Relaxed surfaces of CdTe (F-43m)

Miller indices refer to the conventional cell with roughly a = 6.6 Å. A slab's termination, or an adsorbate's site, needn't be the most stable one. Unless it was free, the lattice is the bulk crystal's, which may come from another functional.

A (110) slab (7 Cd and 7 Te atoms), relaxed in r2SCAN+rVV10:
14
Lattice="4.6361 0 0 0 6.5565 0 0 0 28.2884" pbc="T T F"
Te 2.318 1.7 7.05
Cd 0 0.413 7.864
Cd 2.318 3.16 9.443
Te 0 4.804 9.599
Te 2.318 1.567 11.821
Cd 0 6.485 11.881
Cd 2.318 3.185 14.144
Te 0 4.815 14.144
Cd 0 6.485 16.407
Te 2.318 1.567 16.467
Te 0 4.804 18.689
Cd 2.318 3.16 18.845
Cd 0 0.413 20.424
Te 2.318 1.7 21.238

A (100) slab (10 Cd and 10 Te atoms), relaxed in r2SCAN+rVV10:
20
Lattice="6.5565 0 0 0 6.5565 0 0 0 30.7712" pbc="T T F"
Cd 0 0 8.807
Te 1.866 1.862 8.846
Te 4.691 4.695 8.846
Cd 3.278 0 10.516
Cd 0 3.278 10.505
Te 4.945 1.617 12.153
Te 1.611 4.939 12.153
Cd 3.278 3.278 13.726
Cd 0 0 13.813
Te 1.67 1.639 15.386
Te 4.887 4.917 15.386
Cd 3.278 0 17.046
Cd 0 3.278 16.958
Te 4.945 1.661 18.618
Te 1.611 4.896 18.618
Cd 0 0 20.266
Cd 3.278 3.278 20.255
Te 1.866 1.416 21.925
Te 4.691 5.14 21.925
Cd 0 3.278 21.964

A (110) slab (10 Cd and 10 Te atoms), relaxed in r2SCAN+rVV10 with the first 4 atoms held:
20
Lattice="4.6361 0 0 0 6.5565 0 0 0 35.2426" pbc="T T F"
Cd 0 0 16.462
Te 2.318 1.639 16.462
Cd 2.318 3.278 18.78
Te 0 4.917 18.78
Te 2.318 1.777 7.076
Cd 0 0.49 7.895
Cd 2.318 3.249 9.46
Te 0 4.889 9.641
Te 2.318 1.648 11.834
Cd 0 0.011 11.931
Cd 2.318 3.267 14.149
Te 0 4.894 14.19
Te 2.318 1.616 21.052
Cd 0 6.545 21.094
Cd 2.318 3.289 23.311
Te 0 4.926 23.408
Te 2.318 1.611 25.601
Cd 0 6.527 25.783
Cd 2.318 3.768 27.347
Te 0 5.055 28.166
